Relaxed structures from a DFT study of the aqueous cleavage of the Si-Br bond of Si(SiH3)3-Br (a cluster model of silicon after a halogen's etch) by HF; no further explicit waters

They can include metastable forms and fragments. Learned potentials proposed many of the starting structures.

The reactants' complex (1 Br, 1 F, 10 H and 4 Si atoms, singlet), relaxed in B3LYP-D4 in a continuum of water:
16
pbc="F F F"
Si -0.578 0.431 -2.064
Si -0.218 -0.216 0.163
Si -1.278 -2.228 0.747
Si 2.027 -0.093 0.835
Br -1.308 1.404 1.437
F 0.404 3.945 0.316
H -2.036 0.444 -2.344
H 0.099 -0.54 -2.961
H -0.015 1.789 -2.276
H -1.111 -2.468 2.202
H -0.653 -3.335 -0.021
H -2.722 -2.136 0.415
H 2.544 1.272 0.564
H 2.123 -0.385 2.287
H 2.815 -1.091 0.067
H -0.091 3.206 0.634

The products' complex (1 Br, 1 F, 10 H and 4 Si atoms, singlet), relaxed in B3LYP-D4 in a continuum of water:
16
pbc="F F F"
Si -1.1 0.536 2.121
Si 0.166 0.154 0.175
Si 2.199 -0.929 0.653
Si -1.074 -1.012 -1.451
Br -0.475 2.732 -3.44
F 0.539 1.65 -0.464
H -0.312 1.313 3.112
H -1.454 -0.786 2.701
H -2.344 1.279 1.791
H 1.872 -2.272 1.199
H 3.013 -1.084 -0.581
H 2.977 -0.165 1.662
H -0.272 -1.198 -2.688
H -1.418 -2.341 -0.882
H -2.322 -0.278 -1.782
H 0.004 2.398 -2.125
